Relaxed structures from a DFT study of the gas-phase oxidative addition Ir(EtCp) + CH3CH2I → Ir(C2H5)(EtCp)I

They can include metastable forms and fragments. Learned potentials proposed many of the starting structures.

A free molecule (7 C, 9 H and 1 Ir atoms, triplet), relaxed in ωB97X-D3(BJ):
17
pbc="F F F"
Ir 0.182 -0.159 -1.947
C -0.634 -2.046 1.108
H -1.648 -1.645 1.261
H -0.613 -2.542 0.125
H -0.454 -2.804 1.886
C 0.419 -0.942 1.168
H 1.426 -1.376 1.056
H 0.398 -0.458 2.162
C 0.25 0.129 0.125
C 1.329 0.911 -0.47
H 2.392 0.765 -0.28
C 0.741 1.96 -1.247
H 1.284 2.707 -1.826
C -0.677 1.844 -1.152
H -1.401 2.481 -1.661
C -0.996 0.739 -0.306
H -1.996 0.435 -0.002

A free molecule (7 C, 9 H and 1 Ir atoms, singlet), relaxed in ωB97X-D3(BJ):
17
pbc="F F F"
Ir 1.156 -0.828 -1.422
C 0.848 2.23 0.477
H 0.647 3.308 0.58
H 1.172 1.856 1.461
H 1.682 2.095 -0.229
C -0.39 1.488 -0.02
H -1.226 1.634 0.689
H -0.722 1.906 -0.984
C -0.184 0.01 -0.197
C -0.901 -0.907 -1.082
H -1.623 -0.573 -1.832
C -0.973 -2.24 -0.422
H -1.57 -3.082 -0.776
C -0.062 -2.251 0.582
H 0.224 -3.104 1.199
C 0.618 -0.925 0.592
H 1.303 -0.618 1.385

A free molecule (9 C, 14 H, 1 I and 1 Ir atoms, singlet), relaxed in ωB97X-D3(BJ):
25
pbc="F F F"
Ir 0.747 -0.495 0.872
C -1.063 -0.797 1.821
H -0.798 -0.994 2.878
H -1.497 -1.751 1.472
C -2.093 0.327 1.731
H -1.687 1.286 2.093
H -2.432 0.483 0.693
H -2.992 0.106 2.333
C -1.155 -0.516 -2.18
H -1.693 0.435 -2.045
H -1.398 -1.168 -1.327
H -1.541 -0.988 -3.096
C 0.354 -0.303 -2.284
H 0.86 -1.262 -2.475
H 0.59 0.354 -3.14
C 0.97 0.311 -1.058
C 2.328 0.083 -0.601
H 3.025 -0.634 -1.034
C 2.504 0.801 0.591
H 3.377 0.763 1.242
C 1.286 1.56 0.859
H 1.132 2.234 1.702
C 0.371 1.316 -0.203
H -0.619 1.752 -0.316
I 1.423 -2.904 1.47

The reactants' complex (9 C, 14 H, 1 I and 1 Ir atoms, triplet), relaxed in ωB97X-D3(BJ):
25
pbc="F F F"
Ir 0.897 -0.795 0.09
C -1.064 2.311 -0.51
H -1.511 1.403 -0.075
H -1.865 2.916 -0.964
H -0.633 2.897 0.318
C -0.003 1.94 -1.544
H 0.428 2.86 -1.98
H -0.471 1.394 -2.378
C 1.12 1.098 -0.998
C 1.799 0.038 -1.706
H 1.566 -0.295 -2.717
C 2.886 -0.428 -0.891
H 3.598 -1.209 -1.153
C 2.866 0.323 0.324
H 3.56 0.205 1.156
C 1.797 1.273 0.256
H 1.547 2.005 1.022
C -2.634 -1.71 1.192
H -2.191 -1.251 0.293
H -2.743 -0.925 1.955
H -3.637 -2.089 0.934
C -1.766 -2.849 1.689
H -1.645 -3.644 0.942
H -2.124 -3.287 2.63
I 0.223 -2.18 2.113
